Relaxed structures from a DFT study of a regular Si atom (as a self-trapping site) near the interface of monoclinic HfO2(001) on amorphous SiO2

They can include metastable forms and reference structures, such as a clean host or a free molecule. Learned potentials proposed many of the starting structures, and made any amorphous part.

A periodic cell (Hf50O178Si39, charge -2), relaxed in HSE06:
267
Lattice="11.4649 0 0 0.1224 11.5557 0 0 0 26.6217" pbc="T T T"
O 10.512 1.84 0.115
O 0.542 4.092 0.064
O 2.879 8.658 0.108
O 7.948 8.835 0.109
O 3.467 11.331 0.097
O 1.172 6.75 0.203
O 6.184 4.168 0.311
O 2.79 2.304 0.522
O 9.651 5.313 0.53
O 0.596 9.32 0.543
O 7.47 0.259 0.63
Hf 5.699 11.417 0.705
O 5.442 7.021 0.804
Hf 3.529 6.799 0.999
Hf 10.002 9.028 0.996
Hf 0.794 2.242 1.243
Hf 7.772 4.501 1.271
Hf 9.133 0.802 1.43
Hf 4.752 3.212 1.407
Hf 0.14 5.606 1.607
Hf 2.418 10.117 1.583
O 3.614 4.899 1.744
Hf 6.827 7.997 1.699
O 1.199 0.323 1.781
O 8.33 2.698 1.81
O 5.864 9.739 1.882
O 10.629 7.364 2.006
O 5.487 1.456 2.355
O 10.147 10.699 2.406
O 0.921 3.793 2.543
O 7.762 6.179 2.48
O 3.299 8.378 2.579
O 10.827 1.757 2.739
O 8.625 8.685 2.721
O 6.317 4.028 2.827
O 1.711 6.307 2.8
O 3.882 10.985 2.777
O 3.586 2.883 3.244
O 8.168 0.576 3.294
O 10.362 5.149 3.26
O 1.295 9.774 3.332
O 5.923 7.613 3.514
Hf 0.217 0.022 3.686
Hf 7.159 2.306 3.709
Hf 2.633 4.639 3.701
Hf 9.506 7 3.745
Hf 4.854 9.371 3.764
Hf 3.981 1.071 4.048
Hf 8.683 10.306 4.133
Hf 10.856 3.356 4.176
Hf 6.339 5.705 4.209
Hf 1.778 7.947 4.179
O 1.946 0.837 4.379
O 4.334 5.442 4.438
O 6.662 10.075 4.446
O 8.853 3.067 4.498
O 11.239 7.636 4.55
O 5.879 1.344 5.038
O 1.319 3.653 5.079
O 8.249 5.95 5.139
O 10.564 10.573 5.066
O 3.661 8.289 5.158
O 11.158 1.48 5.329
O 4.387 10.754 5.345
O 6.614 3.808 5.386
O 2.074 6.082 5.378
O 8.961 8.41 5.366
O 3.608 2.026 5.917
O 8.288 11.307 5.929
O 10.507 4.296 5.992
O 5.967 6.589 6.059
O 1.397 8.874 6.061
Hf 1.598 1.759 6.289
Hf 6.293 10.989 6.313
Hf 8.484 4.066 6.392
Hf 3.935 6.391 6.365
Hf 10.851 8.593 6.418
Hf 5.326 2.785 6.736
Hf 9.898 0.439 6.751
Hf 0.781 5.051 6.777
Hf 7.727 7.359 6.845
Hf 3.139 9.712 6.777
O 2.075 11.44 6.983
O 8.933 2.239 7.134
O 4.319 4.548 7.076
O 11.161 6.728 7.101
O 6.699 9.136 7.066
O 6.202 1.069 7.671
O 1.665 3.341 7.669
O 3.991 7.963 7.749
O 10.891 10.291 7.673
O 8.571 5.642 7.81
O 0.083 1.303 7.937
O 4.809 10.571 7.91
O 7.002 3.635 7.997
O 2.408 5.947 7.994
O 9.34 8.214 8.007
O 8.814 0.109 8.521
O 4.334 2.511 8.545
O 11.237 4.711 8.664
O 6.679 7.086 8.68
O 2.319 9.533 8.692
Hf 5.666 8.859 8.934
Hf 1.118 11.166 8.907
Hf 7.849 1.895 8.957
Hf 3.323 4.253 8.959
Hf 10.359 6.499 9.165
Hf 4.681 0.651 9.316
O 0.445 7.816 9.3
Hf 0.115 2.848 9.379
Hf 2.429 7.594 9.393
Hf 9.394 9.843 9.352
Hf 7.11 5.231 9.469
O 2.673 0.52 9.561
O 7.38 9.611 9.684
O 9.572 2.482 9.837
O 5.073 5.008 9.771
O 1.973 3.28 10.237
O 11.283 10.188 10.234
O 6.538 0.898 10.328
O 8.958 5.399 10.442
O 4.429 7.85 10.371
O 0.469 1.008 10.549
O 5.111 10.279 10.497
O 7.285 3.332 10.576
O 2.818 5.724 10.561
O 9.611 8.008 10.668
O 0.12 6.206 11.04
O 4.261 1.72 11.052
O 8.982 10.985 11.108
O 11.194 3.56 11.339
O 2.07 8.453 11.31
O 6.714 6.189 11.46
Hf 11.488 8.304 11.544
Hf 2.314 1.331 11.569
Hf 9.162 3.631 11.623
Hf 4.685 6.078 11.554
Hf 7.057 10.498 11.581
Hf 1.279 4.786 11.762
Hf 3.86 9.405 11.901
Hf 10.759 11.554 11.859
Hf 5.99 2.214 11.966
O 2.898 11.075 12.074
Hf 8.419 7.067 12.342
O 7.557 8.797 12.338
O 4.995 4.015 12.433
O 10.99 9.853 12.701
O 9.634 1.642 12.829
O 2.482 3.069 12.784
O 7.247 0.613 12.897
O 4.29 7.672 12.988
O 7.62 3.059 13.098
O 9.428 5.024 13.058
O 5.42 10.405 13.055
O 0.705 0.761 13.181
O 3.237 5.492 13.189
O 10.501 7.254 13.218
Si 3.694 3.905 13.425
O 4.9 1.459 13.566
O 0.608 5.119 13.569
Si 8.245 1.665 13.658
Si 10.645 5.743 13.884
O 1.587 9.975 14.214
Si 5.2 11.547 14.204
O 8.071 6.961 14.336
Si 3.756 6.846 14.429
Si 0.827 11.399 14.494
O 2.22 7.515 14.698
O 3.976 3.631 14.952
O 3.935 11.015 15.045
O 10.784 11.104 15.08
O 8.185 1.611 15.283
Si 1.579 8.817 15.348
O 6.187 0.043 15.394
O 10.473 5.433 15.485
O 8.937 9.168 15.54
Si 8.232 7.701 15.731
O 1.542 0.439 15.768
O 11.505 8.656 15.815
Si 10.356 9.797 15.952
Si 6.869 1.247 16.199
Si 2.903 11.048 16.256
O 5.93 2.564 16.39
Si 4.586 3.468 16.414
O 6.79 7.872 16.421
O 2.421 9.522 16.571
O 9.058 6.929 16.931
O 4.855 4.946 16.987
Si 10.284 5.891 17.012
O 3.418 2.784 17.295
O 10.28 10.269 17.49
O 3.395 0.152 17.595
O 0.16 6.616 17.566
O 7.211 0.703 17.691
O 4.591 7.614 17.658
Si 6.075 8.268 17.784
O 6.249 9.856 17.933
Si 4.205 6.061 17.955
O 2.611 5.936 18.088
O 10.033 4.709 18.152
Si 3.051 1.577 18.278
O 1.489 1.615 18.667
Si 1.214 6.368 18.75
Si 7.025 11.032 18.717
Si 10.066 10.536 19.045
O 6.659 7.65 19.184
O 8.467 10.605 19.348
O 10.695 0.35 19.447
O 4.876 5.698 19.384
O 3.993 1.724 19.576
Si 10.7 4.381 19.619
O 1.379 7.697 19.643
O 0.636 5.189 19.698
Si 0.357 1.442 19.805
O 11.016 2.829 19.899
O 10.771 9.354 19.914
O 5.985 11.399 19.901
Si 6.112 6.436 20.089
O 7.336 5.425 20.326
O 1.825 10.128 20.441
Si 0.754 8.903 20.488
Si 4.809 0.819 20.626
O 9.766 4.832 20.87
O 1.141 1.002 21.18
O 3.656 0.045 21.503
O 5.78 1.78 21.471
Si 8.316 4.998 21.531
O 5.511 6.871 21.542
Si 2.184 11.258 21.556
O 5.223 4.243 22.021
O 7.741 3.585 22.145
O 0.583 8.482 22.051
Si 6.227 3.023 22.369
Si 5.051 5.744 22.608
O 8.303 6.178 22.668
O 1.727 10.626 23
O 3.559 5.878 23.147
Si 0.763 9.35 23.403
O 6.048 2.465 23.886
O 6.027 5.856 23.889
O 10.785 9.832 23.923
Si 7.427 6.62 23.981
O 7.152 8.184 24.241
O 10.148 0.709 24.342
O 11.257 2.989 24.431
O 1.728 4.679 24.371
O 8.297 10.421 24.499
O 3.532 1.447 24.6
Si 3.23 5.195 24.59
O 1.345 8.451 24.611
O 10.737 5.507 24.767
Si 9.824 10.77 24.804
Si 4.811 2.441 24.908
O 4.16 3.906 24.927
Si 0.352 4.362 25.082
Si 11.111 1.615 25.223
O 8.186 6.043 25.287
Si 7.291 9.422 25.302
O 1.144 1.071 25.674
O 3.449 6.227 25.747
O 5.963 10.21 25.717
Si 9.715 6.229 25.785
Si 2.776 1.101 25.997
O 10.164 7.737 26.007
Si 1.382 8.238 26.211
O 5.223 1.846 26.372
O 9.993 10.759 26.415

A periodic cell (Hf50O178Si39), relaxed in r2SCAN:
267
Lattice="11.4649 0 0 0.1224 11.5557 0 0 0 26.6217" pbc="T T T"
O 0.555 4.072 0.048
O 10.512 1.831 0.102
O 2.898 8.632 0.1
O 7.958 8.837 0.122
O 3.465 11.304 0.089
O 1.172 6.729 0.174
O 6.175 4.151 0.286
O 2.805 2.276 0.522
O 9.676 5.295 0.54
O 0.611 9.305 0.524
O 7.473 0.231 0.643
Hf 5.692 11.397 0.706
O 5.466 6.982 0.806
Hf 3.547 6.77 0.979
Hf 10.019 9.01 0.985
Hf 0.803 2.22 1.217
Hf 7.781 4.481 1.23
Hf 9.15 0.773 1.405
Hf 4.758 3.186 1.381
Hf 0.162 5.582 1.577
Hf 2.432 10.09 1.561
O 3.615 4.865 1.73
Hf 6.851 7.973 1.684
O 1.206 0.295 1.777
O 8.332 2.675 1.788
O 5.878 9.708 1.885
O 10.663 7.352 2.008
O 5.507 1.439 2.358
O 10.17 10.676 2.413
O 0.948 3.767 2.532
O 7.791 6.151 2.468
O 3.323 8.357 2.573
O 10.839 1.741 2.732
O 8.645 8.66 2.732
O 6.329 4.017 2.805
O 1.732 6.293 2.78
O 3.901 10.97 2.765
O 8.191 0.553 3.3
O 3.607 2.857 3.264
O 10.392 5.124 3.256
O 1.307 9.74 3.334
O 5.949 7.586 3.52
Hf 7.173 2.285 3.676
Hf 2.644 4.611 3.676
Hf 9.533 6.968 3.725
Hf 4.871 9.34 3.744
Hf 0.357 11.55 3.667
Hf 4.006 1.043 4.034
Hf 10.881 3.331 4.145
Hf 8.71 10.285 4.112
Hf 6.377 5.679 4.166
Hf 1.801 7.914 4.154
O 1.969 0.804 4.383
O 4.365 5.416 4.414
O 6.687 10.041 4.444
O 8.875 3.055 4.476
O 11.262 7.573 4.577
O 5.904 1.305 5.03
O 1.34 3.602 5.081
O 8.278 5.911 5.127
O 10.596 10.522 5.075
O 3.683 8.243 5.151
O 11.167 1.444 5.321
O 4.398 10.71 5.347
O 6.623 3.773 5.366
O 2.087 6.032 5.352
O 8.98 8.37 5.392
O 8.317 11.261 5.941
O 3.634 1.962 5.961
O 10.527 4.299 5.99
O 6.01 6.551 6.061
O 1.426 8.824 6.076
Hf 1.615 1.708 6.277
Hf 3.979 6.34 6.302
Hf 6.319 10.954 6.288
Hf 8.502 4.043 6.35
Hf 10.875 8.559 6.408
Hf 9.942 0.388 6.72
Hf 5.363 2.745 6.707
Hf 0.798 5.015 6.747
Hf 7.761 7.327 6.825
Hf 3.162 9.67 6.757
O 2.069 11.366 6.97
O 8.957 2.193 7.085
O 4.347 4.498 7.066
O 6.728 9.105 7.092
O 11.277 6.743 7.209
O 6.23 1.032 7.649
O 1.703 3.319 7.678
O 4.05 7.91 7.733
O 10.939 10.242 7.693
O 8.597 5.625 7.793
O 0.111 1.27 7.926
O 2.457 5.918 7.915
O 4.825 10.534 7.916
O 7.035 3.619 7.967
O 9.392 8.171 8.057
O 8.866 0.071 8.528
O 4.431 2.503 8.613
O 11.287 4.681 8.693
O 6.68 7.059 8.709
O 2.36 9.465 8.745
Hf 7.906 1.859 8.882
Hf 3.322 4.183 8.919
Hf 5.695 8.832 8.926
Hf 1.133 11.09 8.9
Hf 10.43 6.46 9.224
Hf 4.7 0.608 9.273
Hf 2.54 7.45 9.258
Hf 0.145 2.8 9.367
Hf 7.151 5.209 9.41
Hf 9.426 9.808 9.357
O 2.684 0.555 9.468
O 0.6 7.735 9.557
O 7.408 9.585 9.696
O 9.596 2.49 9.794
O 5.09 4.967 9.792
O 6.596 0.873 10.264
O 2.024 3.179 10.271
O 11.3 10.108 10.275
O 8.97 5.349 10.402
O 2.787 5.66 10.446
O 4.291 7.855 10.433
O 0.442 0.939 10.512
O 7.299 3.317 10.522
O 5.159 10.257 10.496
O 9.596 7.956 10.742
O 0.065 6.078 11.139
O 8.981 10.97 11.137
O 4.308 1.498 11.153
O 11.235 3.448 11.382
Hf 2.269 1.253 11.485
Hf 4.685 5.939 11.548
O 6.698 6.156 11.508
Hf 9.226 3.629 11.601
Hf 7.075 10.517 11.562
Hf 11.438 8.22 11.669
Hf 6.105 2.25 11.779
Hf 1.323 4.722 11.814
O 2.656 10.857 11.813
Hf 3.953 9.464 11.931
Hf 10.766 11.508 11.882
O 2.041 8.09 12.229
O 4.904 3.928 12.425
Hf 8.354 7.069 12.391
O 7.443 8.805 12.371
O 9.595 1.6 12.828
O 2.492 2.87 12.832
O 10.944 9.81 12.751
O 7.134 0.691 12.891
O 3.026 5.697 12.943
O 7.606 3.094 13.038
O 9.421 5.013 13.046
O 5.304 10.621 13.04
O 4.355 7.774 13.124
O 0.716 0.734 13.168
O 10.493 7.233 13.305
Si 2.838 7.23 13.417
Si 3.919 3.144 13.499
O 0.601 5.081 13.616
O 4.792 1.705 13.655
Si 8.207 1.706 13.651
Si 10.626 5.693 13.924
Si 4.995 0.147 14.245
O 1.563 10.019 14.295
O 8.029 6.952 14.356
Si 0.778 11.444 14.533
O 2.23 7.552 14.884
O 3.876 3.764 14.952
O 3.799 11.246 15.008
O 10.718 11.144 15.058
O 8.135 1.693 15.272
O 6.096 0.216 15.404
O 10.404 5.383 15.51
Si 1.567 8.912 15.478
O 8.918 9.176 15.494
Si 8.215 7.716 15.749
O 1.431 0.522 15.83
O 11.496 8.746 15.93
Si 10.296 9.853 15.972
Si 6.823 1.405 16.226
Si 2.849 11.206 16.311
O 5.9 2.744 16.352
Si 4.547 3.656 16.413
O 6.769 7.885 16.429
O 2.455 9.651 16.64
O 4.795 5.193 16.82
O 9.066 6.97 16.937
Si 10.268 5.897 17.034
O 3.443 2.996 17.385
O 0.178 6.608 17.513
O 10.148 10.363 17.484
O 3.419 0.354 17.577
O 7.145 0.845 17.704
O 4.572 7.756 17.666
Si 6.083 8.36 17.793
O 6.317 9.948 17.859
Si 4.207 6.196 17.95
O 2.626 6.034 18.116
O 10.006 4.757 18.201
Si 3.067 1.753 18.334
O 1.501 1.751 18.697
Si 1.201 6.428 18.742
Si 6.999 11.137 18.716
Si 10.029 10.641 19.056
O 6.652 7.753 19.203
O 4.961 5.731 19.301
O 10.723 0.43 19.401
O 8.436 10.766 19.385
O 4.003 1.848 19.634
O 1.321 7.791 19.584
Si 10.703 4.446 19.664
O 0.645 5.251 19.701
Si 0.36 1.523 19.828
O 10.726 9.444 19.906
O 5.895 11.427 19.856
O 11.001 2.894 19.951
Si 6.144 6.494 20.084
O 7.384 5.509 20.337
O 1.794 10.2 20.431
Si 0.715 8.979 20.47
Si 4.794 0.873 20.651
O 9.799 4.917 20.924
O 1.126 1.063 21.203
O 3.634 0.103 21.516
O 5.833 1.769 21.488
O 5.489 6.88 21.527
Si 8.335 5.051 21.561
Si 2.161 11.31 21.57
O 5.232 4.24 21.986
O 0.564 8.52 22.025
O 7.758 3.624 22.14
Si 6.253 3.039 22.367
Si 5.047 5.737 22.588
O 8.311 6.206 22.722
O 1.705 10.656 23.008
O 3.555 5.859 23.128
Si 0.759 9.358 23.396
O 6.07 2.493 23.891
O 6.013 5.83 23.884
Si 7.405 6.604 24.024
O 10.78 9.804 23.95
O 10.144 0.693 24.332
O 7.125 8.167 24.279
O 11.264 2.974 24.409
O 1.719 4.693 24.358
O 8.289 10.415 24.513
O 3.55 1.421 24.588
Si 3.23 5.181 24.575
O 1.365 8.439 24.585
O 10.711 5.485 24.757
Si 9.82 10.76 24.81
Si 4.824 2.429 24.899
O 4.143 3.884 24.936
Si 0.347 4.352 25.062
Si 11.112 1.604 25.204
O 8.153 6.02 25.346
Si 7.285 9.416 25.314
O 1.147 1.058 25.672
O 3.47 6.219 25.731
O 5.951 10.197 25.73
Si 9.706 6.209 25.788
Si 2.782 1.077 25.979
O 10.156 7.722 26.005
Si 1.4 8.22 26.184
O 5.239 1.82 26.366
O 9.996 10.759 26.429
